Relaxed structures from a DFT study of B on Ge's site at the extrinsic stacking fault on (111) in Ge (Fd-3m)

They can include metastable forms, forms that only their symmetry keeps from distorting, and reference structures, such as a clean host or a free molecule. Many lattices were held, and may come from another functional. Learned potentials proposed many of the starting structures, and made any amorphous part.

A periodic cell with the fault and a point defect at one site (1 B and 167 Ge atoms, charge -1), relaxed in r2SCAN:
168
Lattice="12.0491 -6.9566 0 0 13.9131 0 0 0 22.9983" pbc="T T T"
Ge 0.003 0 2.449
Ge 4.017 -0.001 2.437
Ge 8.032 0 2.448
Ge 2.008 3.478 2.438
Ge 6.026 3.478 2.438
Ge 4.017 6.953 2.449
Ge 6.026 -3.472 2.453
Ge 10.048 -3.483 2.453
Ge 10.036 3.474 2.453
Ge 0.007 6.952 2.453
Ge 8.028 6.952 2.453
Ge 2.009 10.441 2.453
Ge 4.018 2.318 3.245
Ge 8.034 -4.638 3.27
Ge 2.013 -1.15 3.282
Ge 6.023 -1.15 3.282
Ge 10.042 -1.16 3.268
Ge 0.011 2.316 3.282
Ge 8.024 2.316 3.282
Ge 2.017 5.789 3.282
Ge 6.019 5.789 3.282
Ge 10.042 5.796 3.268
Ge 0.001 9.275 3.27
Ge 4.018 9.275 3.268
Ge 8.034 -4.639 5.731
Ge 10.041 -1.16 5.727
Ge 2.017 -1.135 5.749
Ge 6.018 -1.135 5.749
Ge 0.027 2.312 5.749
Ge 4.017 2.318 5.693
Ge 8.008 2.312 5.749
Ge 2.028 5.777 5.749
Ge 6.008 5.777 5.749
Ge 10.043 5.796 5.727
Ge 0.001 9.274 5.731
Ge 4.018 9.274 5.727
Ge 10.052 -5.795 6.547
Ge 8.027 -2.313 6.547
Ge 10.033 1.162 6.547
Ge 2.012 8.106 6.547
Ge 6.025 8.106 6.548
Ge 0.009 11.6 6.547
Ge 4.018 -2.32 6.555
Ge 2.049 1.181 6.617
Ge 5.987 1.182 6.617
Ge 0.001 4.638 6.555
Ge 4.018 4.593 6.616
Ge 8.036 4.638 6.555
Ge 10.084 -5.786 9.028
Ge 4.019 -2.316 9.037
Ge 8.003 -2.289 9.028
Ge 10 1.171 9.028
Ge 0.005 4.636 9.037
Ge 8.031 4.635 9.037
Ge 2.02 8.074 9.028
Ge 6.015 8.073 9.028
Ge 0.033 11.624 9.028
Ge 2.257 1.301 9.122
Ge 5.778 1.302 9.121
Ge 4.018 4.351 9.121
Ge 8.034 -4.639 9.832
Ge 10.037 -1.158 9.837
Ge 2.042 -1.083 9.829
Ge 5.993 -1.082 9.829
Ge 0.084 2.308 9.83
B 4.015 2.318 9.839
Ge 7.949 2.308 9.829
Ge 2.06 5.729 9.829
Ge 5.974 5.728 9.83
Ge 10.046 5.798 9.837
Ge 0 9.274 9.832
Ge 4.017 9.269 9.837
Ge 4.018 2.319 11.991
Ge 8.035 -4.638 12.288
Ge 2.023 -1.156 12.282
Ge 6.012 -1.156 12.282
Ge 10.036 -1.155 12.291
Ge 0.011 2.329 12.282
Ge 8.024 2.329 12.282
Ge 2.006 5.783 12.282
Ge 6.03 5.784 12.282
Ge 10.049 5.801 12.291
Ge 0.002 9.275 12.288
Ge 4.018 9.267 12.291
Ge 4.017 0.061 13.049
Ge 2.062 3.447 13.049
Ge 5.972 3.447 13.049
Ge 6.024 -3.476 13.104
Ge 10.045 -3.478 13.105
Ge 0.011 0.005 13.101
Ge 8.023 0.005 13.101
Ge 10.039 3.478 13.105
Ge 4.017 6.944 13.102
Ge 0.002 6.953 13.104
Ge 8.032 6.953 13.105
Ge 2.011 10.437 13.105
Ge 4.016 0.022 15.545
Ge 2.028 3.466 15.545
Ge 6.004 3.466 15.545
Ge 6.024 -3.477 15.586
Ge 10.043 -3.48 15.586
Ge 0 -0.001 15.582
Ge 8.032 -0.001 15.582
Ge 10.038 3.476 15.586
Ge 0.001 6.954 15.586
Ge 4.016 6.955 15.582
Ge 8.03 6.954 15.586
Ge 2.008 10.436 15.586
Ge 8.033 -4.638 16.413
Ge 2.018 -1.151 16.396
Ge 6.015 -1.151 16.396
Ge 10.04 -1.159 16.411
Ge 0.013 2.322 16.396
Ge 4.017 2.319 16.416
Ge 8.021 2.322 16.396
Ge 2.011 5.784 16.396
Ge 6.022 5.784 16.397
Ge 10.042 5.797 16.411
Ge 0 9.275 16.413
Ge 4.017 9.274 16.411
Ge 2.012 -1.158 18.862
Ge 6.019 -1.158 18.862
Ge 10.039 -1.16 18.871
Ge 0.003 2.321 18.862
Ge 4.015 2.318 18.874
Ge 8.027 2.321 18.862
Ge 2.007 5.791 18.862
Ge 6.024 5.791 18.862
Ge 10.041 5.797 18.871
Ge -0.001 9.274 18.873
Ge 4.016 9.273 18.871
Ge 8.032 9.274 18.873
Ge 10.044 -5.796 19.693
Ge 8.029 -2.317 19.693
Ge 2.007 1.159 19.693
Ge 6.024 1.159 19.693
Ge 10.037 1.161 19.692
Ge -0.001 4.637 19.692
Ge 4.016 4.637 19.693
Ge 8.033 4.637 19.692
Ge 2.008 8.112 19.693
Ge 6.024 8.111 19.693
Ge 0.003 11.596 19.693
Ge 4.016 11.593 19.692
Ge 10.041 -5.798 22.158
Ge 8.032 -2.319 22.158
Ge 12.048 -2.319 22.154
Ge 2.007 1.158 22.155
Ge 6.025 1.158 22.155
Ge 10.04 1.159 22.158
Ge 4.016 4.638 22.155
Ge 8.033 4.637 22.154
Ge 2.008 8.114 22.158
Ge 6.024 8.114 22.158
Ge 0 11.594 22.158
Ge 4.016 11.592 22.153
Ge 6.025 -3.477 22.985
Ge 10.043 -3.48 22.985
Ge 0.001 0 22.984
Ge 4.017 -0.003 22.976
Ge 8.032 0 22.984
Ge 2.006 3.479 22.976
Ge 6.027 3.479 22.977
Ge 10.04 3.477 22.985
Ge 0.002 6.955 22.985
Ge 4.017 6.955 22.984
Ge 8.032 6.955 22.985
Ge 2.009 10.436 22.985

A periodic cell with the fault and a point defect at one site (1 B and 167 Ge atoms, charge -1), relaxed in r2SCAN:
168
Lattice="12.0491 -6.9566 0 0 13.9131 0 0 0 22.9983" pbc="T T T"
Ge 10.05 -3.484 0.001
Ge 6.017 3.473 0.001
Ge 2.009 10.444 0.001
Ge 6.028 -3.48 2.444
Ge 8.035 -0.003 2.443
Ge 10.039 3.477 2.443
Ge 0.002 6.959 2.444
Ge 4.016 6.959 2.443
Ge 8.031 6.954 2.443
Ge 10.059 -3.489 2.469
Ge 0.004 0.002 2.453
Ge 4.013 0.002 2.453
Ge 2.009 3.473 2.453
Ge 6.008 3.467 2.469
Ge 2.009 10.455 2.469
Ge 8.037 -4.64 3.268
Ge 6.025 -1.16 3.265
Ge 10.045 -1.161 3.268
Ge 2.009 -1.136 3.311
Ge 0.022 2.306 3.311
Ge 3.997 2.307 3.31
Ge 8.031 2.316 3.267
Ge 2.009 5.796 3.265
Ge 6.022 5.796 3.267
Ge 10.042 5.797 3.265
Ge 0.001 9.279 3.268
Ge 4.018 9.278 3.268
Ge 8.038 -4.642 5.727
Ge 6.021 -1.158 5.724
Ge 10.047 -1.163 5.727
Ge 8.028 2.314 5.726
Ge 2.009 5.792 5.724
Ge 6.019 5.793 5.726
Ge 10.044 5.798 5.724
Ge 0 9.281 5.727
Ge 4.017 9.281 5.727
Ge 2.008 -1.1 5.783
Ge 0.052 2.288 5.783
Ge 3.964 2.288 5.783
Ge 10.052 -5.796 6.549
Ge 4.01 -2.311 6.549
Ge 8.033 -2.319 6.541
Ge 6.015 1.161 6.549
Ge 10.042 1.159 6.543
Ge 0.005 4.627 6.549
Ge 4.014 4.627 6.549
Ge 8.034 4.637 6.541
Ge 2.009 8.115 6.541
Ge 6.026 8.115 6.543
Ge 0.008 11.602 6.549
Ge 2.009 1.159 6.845
Ge 10.127 -5.792 9.029
Ge 8.04 -2.323 9.023
Ge 3.968 -2.249 9.029
B 2.009 1.16 9.027
Ge 5.94 1.165 9.029
Ge 10.042 1.159 9.023
Ge 0.037 4.56 9.029
Ge 3.98 4.56 9.029
Ge 8.026 4.633 9.023
Ge 2.01 8.123 9.023
Ge 6.026 8.115 9.023
Ge 0.049 11.665 9.029
Ge 2.008 -0.872 9.741
Ge 0.248 2.174 9.742
Ge 3.767 2.174 9.741
Ge 8.076 -4.654 9.828
Ge 6.022 -1.16 9.827
Ge 10.075 -1.189 9.829
Ge 7.99 2.302 9.828
Ge 2.008 5.794 9.827
Ge 5.989 5.767 9.828
Ge 10.042 5.796 9.827
Ge 0.008 9.319 9.828
Ge 4.009 9.319 9.828
Ge 2.009 -1.122 12.215
Ge 0.034 2.3 12.215
Ge 3.985 2.3 12.215
Ge 8.041 -4.64 12.283
Ge 6.017 -1.155 12.283
Ge 10.047 -1.164 12.283
Ge 8.028 2.317 12.283
Ge 2.01 5.787 12.283
Ge 6.021 5.792 12.283
Ge 10.05 5.801 12.283
Ge 0.004 9.282 12.282
Ge 4.016 9.282 12.283
Ge 6.029 -3.475 13.103
Ge 10.072 -3.497 13.07
Ge 0.012 0.006 13.106
Ge 4.004 0.006 13.106
Ge 8.032 -0.006 13.103
Ge 2.009 3.464 13.106
Ge 5.994 3.46 13.07
Ge 10.037 3.481 13.103
Ge 0.006 6.958 13.102
Ge 4.012 6.958 13.103
Ge 8.034 6.951 13.103
Ge 2.009 10.47 13.07
Ge 6.028 -3.479 15.585
Ge 10.055 -3.487 15.562
Ge 0 -0.001 15.587
Ge 4.016 -0.001 15.587
Ge 8.035 -0.004 15.586
Ge 2.008 3.477 15.587
Ge 6.011 3.47 15.562
Ge 10.037 3.477 15.585
Ge 0.002 6.959 15.585
Ge 4.015 6.959 15.585
Ge 8.031 6.952 15.585
Ge 2.008 10.45 15.562
Ge 8.042 -4.637 16.403
Ge 2.009 -1.156 16.415
Ge 6.026 -1.16 16.415
Ge 10.046 -1.167 16.403
Ge 0.004 2.317 16.416
Ge 4.014 2.317 16.415
Ge 8.025 2.319 16.403
Ge 2.009 5.798 16.415
Ge 6.022 5.789 16.403
Ge 10.041 5.796 16.415
Ge 0.006 9.282 16.403
Ge 4.012 9.282 16.403
Ge 8.037 -4.638 18.867
Ge 2.008 -1.16 18.875
Ge 6.027 -1.162 18.878
Ge 10.043 -1.164 18.867
Ge 0 2.318 18.876
Ge 4.016 2.318 18.875
Ge 8.028 2.318 18.867
Ge 2.008 5.799 18.878
Ge 6.022 5.792 18.867
Ge 10.038 5.795 18.878
Ge 0.002 9.278 18.867
Ge 4.014 9.278 18.867
Ge 10.042 -5.798 19.7
Ge 4.017 -2.318 19.7
Ge 8.038 -2.322 19.7
Ge 2.009 1.159 19.699
Ge 6.024 1.159 19.699
Ge 10.041 1.159 19.684
Ge 0.001 4.637 19.7
Ge 4.016 4.637 19.699
Ge 8.029 4.635 19.7
Ge 2.009 8.121 19.7
Ge 6.025 8.116 19.685
Ge 0.001 11.595 19.699
Ge 10.041 1.159 22.149
Ge 6.025 8.115 22.149
Ge 10.042 -5.799 22.163
Ge 4.017 -2.318 22.162
Ge 8.041 -2.324 22.165
Ge 2.008 1.159 22.16
Ge 6.023 1.158 22.162
Ge 0.002 4.636 22.163
Ge 4.015 4.636 22.162
Ge 8.026 4.633 22.164
Ge 2.008 8.124 22.165
Ge 0 11.595 22.162
Ge 6.027 -3.48 22.981
Ge 0.002 0 22.989
Ge 4.016 0 22.989
Ge 8.036 -0.001 22.98
Ge 2.009 3.476 22.989
Ge 10.04 3.476 22.98
Ge 0 6.958 22.981
Ge 4.017 6.958 22.98
Ge 8.031 6.955 22.98

A periodic cell with the fault and a point defect at one site (1 B and 167 Ge atoms, charge -1), relaxed in r2SCAN:
168
Lattice="12.0491 -6.9566 0 0 13.9131 0 0 0 22.9983" pbc="T T T"
Ge 10.056 -3.486 0.012
Ge 6.011 3.47 0.013
Ge 2.009 10.451 0.012
Ge 8.033 -0.005 2.45
Ge 10.037 3.48 2.45
Ge 4.013 6.959 2.45
Ge 6.029 -3.477 2.45
Ge 10.072 -3.496 2.484
Ge 0.012 0.006 2.45
Ge 4.004 0.007 2.45
Ge 2.009 3.464 2.45
Ge 5.994 3.46 2.484
Ge 0.004 6.959 2.45
Ge 8.033 6.952 2.45
Ge 2.009 10.471 2.484
Ge 8.041 -4.639 3.268
Ge 6.018 -1.155 3.266
Ge 10.046 -1.164 3.268
Ge 2.009 -1.121 3.339
Ge 0.034 2.3 3.338
Ge 3.984 2.3 3.339
Ge 8.027 2.317 3.268
Ge 2.009 5.788 3.266
Ge 6.021 5.792 3.268
Ge 10.049 5.801 3.266
Ge 0.003 9.282 3.268
Ge 4.015 9.282 3.268
Ge 8.076 -4.653 5.726
Ge 6.023 -1.159 5.727
Ge 10.075 -1.189 5.726
Ge 7.99 2.303 5.726
Ge 2.008 5.795 5.727
Ge 5.99 5.767 5.726
Ge 10.041 5.797 5.727
Ge 0.009 9.319 5.726
Ge 4.009 9.319 5.726
Ge 2.008 -0.873 5.815
Ge 0.248 2.175 5.815
Ge 3.767 2.174 5.816
Ge 10.127 -5.791 6.526
Ge 8.04 -2.322 6.532
Ge 3.969 -2.249 6.526
B 2.008 1.16 6.531
Ge 5.94 1.166 6.527
Ge 10.042 1.16 6.531
Ge 0.037 4.561 6.526
Ge 3.98 4.56 6.526
Ge 8.026 4.633 6.533
Ge 2.01 8.123 6.532
Ge 6.026 8.116 6.531
Ge 0.049 11.665 6.526
Ge 2.009 1.159 8.712
Ge 10.052 -5.795 9.006
Ge 4.009 -2.311 9.006
Ge 8.033 -2.319 9.014
Ge 6.014 1.161 9.007
Ge 10.042 1.159 9.012
Ge 0.004 4.627 9.006
Ge 4.014 4.626 9.007
Ge 8.034 4.637 9.015
Ge 2.009 8.115 9.014
Ge 6.026 8.115 9.012
Ge 0.008 11.602 9.006
Ge 6.02 -1.158 9.83
Ge 10.047 -1.163 9.828
Ge 2.008 -1.1 9.774
Ge 0.052 2.288 9.774
Ge 3.964 2.288 9.774
Ge 8.028 2.314 9.828
Ge 2.008 5.792 9.83
Ge 6.019 5.794 9.828
Ge 10.045 5.799 9.83
Ge 0 9.281 9.827
Ge 4.017 9.281 9.828
Ge 8.038 9.271 9.828
Ge 2.01 -1.135 12.243
Ge 0.022 2.307 12.243
Ge 3.997 2.306 12.243
Ge 8.037 -4.64 12.283
Ge 6.025 -1.159 12.284
Ge 10.046 -1.161 12.283
Ge 8.032 2.317 12.283
Ge 2.01 5.796 12.284
Ge 6.023 5.796 12.283
Ge 10.043 5.798 12.284
Ge 0.001 9.279 12.283
Ge 4.019 9.278 12.283
Ge 6.028 -3.478 13.109
Ge 10.059 -3.489 13.085
Ge 0.004 0.001 13.103
Ge 4.014 0.001 13.104
Ge 8.034 -0.004 13.109
Ge 2.009 3.473 13.104
Ge 6.008 3.467 13.085
Ge 10.039 3.479 13.109
Ge 0.003 6.958 13.109
Ge 4.015 6.958 13.109
Ge 8.033 6.953 13.109
Ge 2.009 10.454 13.085
Ge 6.027 -3.479 15.591
Ge 10.049 -3.483 15.574
Ge 0.001 -0.001 15.588
Ge 4.016 0 15.588
Ge 8.034 -0.002 15.591
Ge 2.009 3.477 15.588
Ge 6.018 3.473 15.574
Ge 10.04 3.478 15.591
Ge 0.001 6.958 15.591
Ge 4.016 6.957 15.591
Ge 8.032 6.954 15.591
Ge 2.009 10.443 15.574
Ge 8.039 -4.637 16.412
Ge 2.009 -1.158 16.417
Ge 6.026 -1.16 16.42
Ge 10.044 -1.164 16.412
Ge 0.003 2.318 16.417
Ge 4.016 2.318 16.417
Ge 8.029 2.32 16.413
Ge 2.009 5.797 16.42
Ge 6.024 5.792 16.413
Ge 10.042 5.797 16.42
Ge 0.005 9.279 16.412
Ge 4.014 9.279 16.412
Ge 8.036 -4.638 18.875
Ge 2.008 -1.16 18.878
Ge 6.027 -1.161 18.884
Ge 10.042 -1.163 18.875
Ge 0 2.318 18.878
Ge 4.017 2.319 18.878
Ge 8.03 2.319 18.875
Ge 2.008 5.8 18.884
Ge 6.023 5.794 18.875
Ge 10.038 5.795 18.884
Ge 0.002 9.277 18.875
Ge 4.015 9.277 18.875
Ge 10.042 -5.797 19.704
Ge 4.017 -2.319 19.704
Ge 8.039 -2.322 19.709
Ge 2.009 1.159 19.7
Ge 6.025 1.16 19.704
Ge 10.042 1.159 19.695
Ge 0 4.637 19.704
Ge 4.017 4.637 19.704
Ge 8.028 4.635 19.709
Ge 2.009 8.122 19.709
Ge 6.025 8.116 19.695
Ge 0.001 11.594 19.704
Ge 10.042 -5.799 22.167
Ge 4.017 -2.317 22.167
Ge 8.044 -2.326 22.175
Ge 2.008 1.159 22.161
Ge 6.023 1.158 22.167
Ge 10.041 1.159 22.158
Ge 0.002 4.637 22.167
Ge 4.015 4.637 22.167
Ge 8.021 4.631 22.175
Ge 2.008 8.129 22.175
Ge 6.025 8.116 22.159
Ge -0.001 11.596 22.167
Ge 6.028 -3.479 22.987
Ge 0.001 0 22.989
Ge 4.016 0.001 22.989
Ge 8.035 -0.002 22.987
Ge 2.009 3.477 22.989
Ge 10.039 3.477 22.987
Ge 0.001 6.959 22.987
Ge 4.016 6.959 22.987
Ge 8.031 6.955 22.987

A periodic cell with the fault and a point defect at one site (1 B and 167 Ge atoms, charge -1), relaxed in r2SCAN:
168
Lattice="12.0491 -6.9566 0 0 13.9131 0 0 0 22.9983" pbc="T T T"
Ge 4.017 0.025 0.032
Ge 2.029 3.467 0.032
Ge 6.004 3.467 0.032
Ge 6.025 -3.474 2.45
Ge 10.044 -3.48 2.449
Ge 0.01 0.006 2.449
Ge 8.023 0.006 2.449
Ge 10.038 3.476 2.449
Ge 4.016 6.946 2.449
Ge 0.003 6.955 2.449
Ge 8.03 6.955 2.449
Ge 2.009 10.439 2.449
Ge 4.016 0.064 2.506
Ge 2.063 3.447 2.506
Ge 5.97 3.447 2.506
Ge 8.034 -4.637 3.265
Ge 2.023 -1.154 3.268
Ge 6.012 -1.154 3.268
Ge 10.036 -1.156 3.256
Ge 0.011 2.329 3.268
Ge 8.023 2.329 3.268
Ge 2.006 5.784 3.268
Ge 6.028 5.784 3.268
Ge 10.048 5.801 3.257
Ge 0.001 9.276 3.264
Ge 4.017 9.269 3.257
Ge 4.017 2.32 3.565
Ge 8.033 -4.638 5.724
Ge 10.036 -1.158 5.715
Ge 2.042 -1.082 5.725
Ge 5.993 -1.081 5.725
Ge 0.084 2.308 5.725
B 4.014 2.319 5.718
Ge 7.948 2.308 5.724
Ge 2.06 5.73 5.725
Ge 5.974 5.729 5.725
Ge 10.046 5.799 5.715
Ge 0 9.275 5.723
Ge 4.016 9.27 5.716
Ge 2.255 1.302 6.435
Ge 5.777 1.304 6.435
Ge 4.018 4.353 6.436
Ge 10.084 -5.786 6.527
Ge 4.018 -2.315 6.518
Ge 8.003 -2.289 6.527
Ge 9.999 1.171 6.526
Ge 0.004 4.637 6.517
Ge 8.031 4.636 6.518
Ge 2.02 8.075 6.527
Ge 6.014 8.074 6.527
Ge 0.032 11.624 6.527
Ge 2.048 1.182 8.939
Ge 5.987 1.182 8.939
Ge 4.018 4.593 8.939
Ge 10.052 -5.795 9.008
Ge 4.018 -2.32 9.001
Ge 8.026 -2.312 9.008
Ge 10.032 1.162 9.007
Ge 0 4.638 9
Ge 8.035 4.638 9.001
Ge 2.012 8.106 9.008
Ge 6.023 8.105 9.008
Ge 0.009 11.601 9.008
Ge 8.033 -4.639 9.822
Ge 10.04 -1.16 9.827
Ge 2.016 -1.134 9.806
Ge 6.018 -1.134 9.806
Ge 0.026 2.312 9.806
Ge 8.007 2.312 9.806
Ge 2.027 5.777 9.806
Ge 6.006 5.777 9.806
Ge 10.042 5.797 9.827
Ge 0 9.275 9.822
Ge 4.016 9.274 9.827
Ge 4.017 2.318 9.862
Ge 8.034 -4.638 12.279
Ge 10.043 -1.16 12.282
Ge 2.012 -1.148 12.269
Ge 6.024 -1.148 12.269
Ge 0.012 2.315 12.269
Ge 4.018 2.319 12.306
Ge 8.024 2.315 12.269
Ge 2.019 5.79 12.269
Ge 6.018 5.79 12.269
Ge 10.042 5.797 12.283
Ge 0.001 9.276 12.279
Ge 4.018 9.276 12.283
Ge 6.026 -3.471 13.099
Ge 10.049 -3.483 13.099
Ge 0.002 0 13.108
Ge 4.017 -0.001 13.116
Ge 8.033 0 13.108
Ge 2.009 3.478 13.116
Ge 6.026 3.478 13.116
Ge 10.035 3.473 13.099
Ge 0.008 6.952 13.098
Ge 4.017 6.955 13.108
Ge 8.026 6.952 13.099
Ge 2.008 10.443 13.099
Ge 6.026 -3.475 15.585
Ge 10.045 -3.481 15.585
Ge 4.017 -0.003 15.597
Ge 8.034 -0.001 15.594
Ge 2.007 3.479 15.597
Ge 6.026 3.479 15.596
Ge 10.038 3.475 15.585
Ge 0.004 6.955 15.585
Ge 4.017 6.958 15.594
Ge 8.029 6.955 15.586
Ge 2.008 10.439 15.585
Ge -0.001 13.912 15.594
Ge 8.034 -4.638 16.412
Ge 2.009 -1.159 16.423
Ge 6.026 -1.159 16.423
Ge 10.047 -1.162 16.418
Ge 0.001 2.318 16.423
Ge 4.017 2.319 16.42
Ge 8.033 2.318 16.423
Ge 2.01 5.797 16.423
Ge 6.025 5.797 16.423
Ge 10.037 5.794 16.418
Ge 0.001 9.275 16.411
Ge 4.018 9.281 16.418
Ge 8.033 -4.638 18.875
Ge 2.007 -1.158 18.885
Ge 6.025 -1.158 18.885
Ge 10.048 -1.164 18.883
Ge 0 2.317 18.885
Ge 4.016 2.319 18.881
Ge 8.031 2.318 18.884
Ge 2.009 5.797 18.884
Ge 6.023 5.797 18.885
Ge 10.033 5.793 18.884
Ge 0 9.275 18.875
Ge 4.016 9.284 18.884
Ge 4.017 -2.309 19.72
Ge 8.036 -2.319 19.702
Ge 2.01 1.161 19.709
Ge 6.023 1.161 19.708
Ge 10.043 1.158 19.701
Ge 0.009 4.633 19.719
Ge 4.017 4.636 19.708
Ge 8.025 4.633 19.719
Ge 12.047 4.637 19.702
Ge 2.009 8.119 19.702
Ge 6.024 8.118 19.702
Ge 10.04 8.114 19.702
Ge 4.016 -2.298 22.189
Ge 8.035 -2.318 22.163
Ge 2.012 1.162 22.171
Ge 6.02 1.162 22.171
Ge 10.041 1.157 22.163
Ge 0.017 4.628 22.188
Ge 4.016 4.633 22.171
Ge 8.015 4.628 22.188
Ge 12.046 4.638 22.163
Ge 2.01 8.118 22.163
Ge 6.022 8.118 22.164
Ge 10.04 8.113 22.163
Ge 6.026 -3.475 22.988
Ge 10.043 -3.48 22.987
Ge 0.002 0.002 22.987
Ge 8.031 0.002 22.986
Ge 10.039 3.477 22.987
Ge 0.003 6.957 22.987
Ge 4.017 6.955 22.987
Ge 8.03 6.956 22.988
Ge 2.008 10.438 22.988

A periodic cell with the fault and a point defect at one site (1 B and 167 Ge atoms, charge -1), relaxed in r2SCAN:
168
Lattice="12.0491 -6.9566 0 0 13.9131 0 0 0 22.9983" pbc="T T T"
Ge 0.001 0 0.283
Ge 6.021 -3.476 2.443
Ge 10.093 -3.545 2.448
B -0.001 0.001 2.438
Ge 3.933 -0.011 2.448
Ge 8.033 -0.001 2.443
Ge 1.958 3.411 2.448
Ge 6.03 3.481 2.443
Ge 10.074 3.555 2.448
Ge 8.117 6.946 2.448
Ge 0 6.952 2.443
Ge 4.017 6.956 2.443
Ge 1.977 10.513 2.448
Ge 8.039 -4.64 3.24
Ge 10.05 -1.201 3.246
Ge 5.985 -1.146 3.246
Ge 1.762 -1.016 3.153
Ge 0.002 2.035 3.154
Ge 4.013 2.316 3.24
Ge 8.066 2.346 3.246
Ge 2.001 5.756 3.246
Ge 6.066 5.811 3.246
Ge 10.288 5.939 3.153
Ge 0.002 9.281 3.24
Ge 3.985 9.303 3.246
Ge 1.975 -1.141 5.633
Ge 0 2.28 5.633
Ge 10.074 5.816 5.633
Ge 8.042 -4.643 5.702
Ge 6.019 -1.158 5.704
Ge 10.043 -1.166 5.704
Ge 4.008 2.313 5.702
Ge 8.037 2.323 5.704
Ge 2.006 5.791 5.704
Ge 6.03 5.798 5.704
Ge 0 9.285 5.702
Ge 4.012 9.279 5.704
Ge 10.054 -5.804 6.525
Ge 3.986 -2.301 6.49
Ge 8.03 -2.322 6.524
Ge 1.997 1.152 6.525
Ge 6.024 1.164 6.524
Ge 10.047 1.158 6.524
Ge 0.001 4.602 6.491
Ge 4.021 4.634 6.524
Ge 8.065 4.656 6.49
Ge 2.004 8.114 6.524
Ge 6.027 8.121 6.524
Ge 0.001 11.609 6.525
Ge 10.043 -5.798 9.006
Ge 4.004 -2.311 8.983
Ge 8.03 -2.319 9.007
Ge 2.008 1.158 9.006
Ge 6.027 1.162 9.007
Ge 10.043 1.157 9.007
Ge 0.001 4.622 8.984
Ge 4.02 4.637 9.007
Ge 8.047 4.645 8.983
Ge 2.007 8.113 9.007
Ge 6.024 8.118 9.007
Ge 0.001 11.595 9.006
Ge 8.033 -4.639 9.832
Ge 2.005 -1.158 9.835
Ge 6.016 -1.161 9.825
Ge 10.046 -1.166 9.825
Ge 0 2.314 9.835
Ge 4.015 2.318 9.832
Ge 8.036 2.326 9.825
Ge 2.003 5.79 9.825
Ge 6.033 5.795 9.825
Ge 10.044 5.798 9.835
Ge 0 9.276 9.832
Ge 4.013 9.282 9.825
Ge 8.035 -4.638 12.289
Ge 2.01 -1.159 12.291
Ge 6.022 -1.162 12.285
Ge 10.046 -1.161 12.285
Ge 0.002 2.319 12.291
Ge 4.017 2.318 12.289
Ge 8.034 2.323 12.285
Ge 2.006 5.795 12.285
Ge 6.03 5.795 12.285
Ge 10.043 5.797 12.291
Ge 0.002 9.277 12.289
Ge 4.018 9.28 12.285
Ge 6.028 -3.48 13.119
Ge 10.042 -3.479 13.118
Ge 0.001 0 13.117
Ge 4.017 0 13.119
Ge 8.034 -0.001 13.105
Ge 2.009 3.477 13.118
Ge 6.023 3.476 13.119
Ge 10.042 3.478 13.119
Ge 0.001 6.959 13.119
Ge 4.017 6.956 13.105
Ge 8.034 6.956 13.119
Ge 2.009 10.435 13.118
Ge 6.031 -3.482 15.605
Ge 10.043 -3.48 15.602
Ge 0.001 -0.001 15.6
Ge 4.016 -0.001 15.603
Ge 8.033 -0.001 15.592
Ge 2.007 3.477 15.603
Ge 6.019 3.474 15.605
Ge 10.041 3.479 15.603
Ge 0.001 6.963 15.605
Ge 4.017 6.956 15.592
Ge 8.035 6.955 15.603
Ge 2.009 10.436 15.602
Ge 8.042 -4.642 16.441
Ge 2.008 -1.159 16.432
Ge 6.027 -1.16 16.425
Ge 10.042 -1.158 16.425
Ge 0.001 2.317 16.432
Ge 4.01 2.314 16.441
Ge 8.033 2.318 16.425
Ge 2.01 5.798 16.425
Ge 6.025 5.797 16.425
Ge 10.044 5.798 16.432
Ge 0.001 9.284 16.441
Ge 4.019 9.274 16.425
Ge 8.05 -4.648 18.91
Ge 2.004 -1.157 18.894
Ge 6.026 -1.162 18.886
Ge 10.043 -1.159 18.886
Ge 0 2.313 18.894
Ge 4 2.308 18.91
Ge 8.031 2.319 18.886
Ge 2.007 5.798 18.886
Ge 6.024 5.795 18.886
Ge 10.046 5.799 18.894
Ge 0 9.294 18.91
Ge 4.019 9.275 18.886
Ge 4.016 -2.318 19.708
Ge 8.036 -2.32 19.709
Ge 6.024 1.158 19.709
Ge 10.042 1.161 19.708
Ge 0.001 4.635 19.708
Ge 4.015 4.636 19.709
Ge 8.035 4.638 19.708
Ge 2.009 8.118 19.709
Ge 6.027 8.115 19.708
Ge 10.062 -5.809 19.751
Ge 1.989 1.147 19.751
Ge 0.001 11.618 19.751
Ge 10.095 -5.828 22.225
Ge 4.008 -2.314 22.17
Ge 8.036 -2.322 22.168
Ge 1.955 1.128 22.225
Ge 6.022 1.158 22.168
Ge 10.042 1.163 22.168
Ge 0 4.627 22.17
Ge 4.014 4.635 22.168
Ge 8.042 4.642 22.17
Ge 2.008 8.119 22.168
Ge 6.029 8.115 22.168
Ge 0 11.656 22.225
Ge 6.02 -3.475 22.98
Ge 10.039 -3.492 22.989
Ge 4.007 0.009 22.989
Ge 8.034 0 22.982
Ge 2.012 3.465 22.989
Ge 6.031 3.481 22.98
Ge 10.055 3.482 22.988
Ge 0.001 6.95 22.98
Ge 4.018 6.957 22.982
Ge 8.044 6.966 22.989
Ge 1.996 10.439 22.989
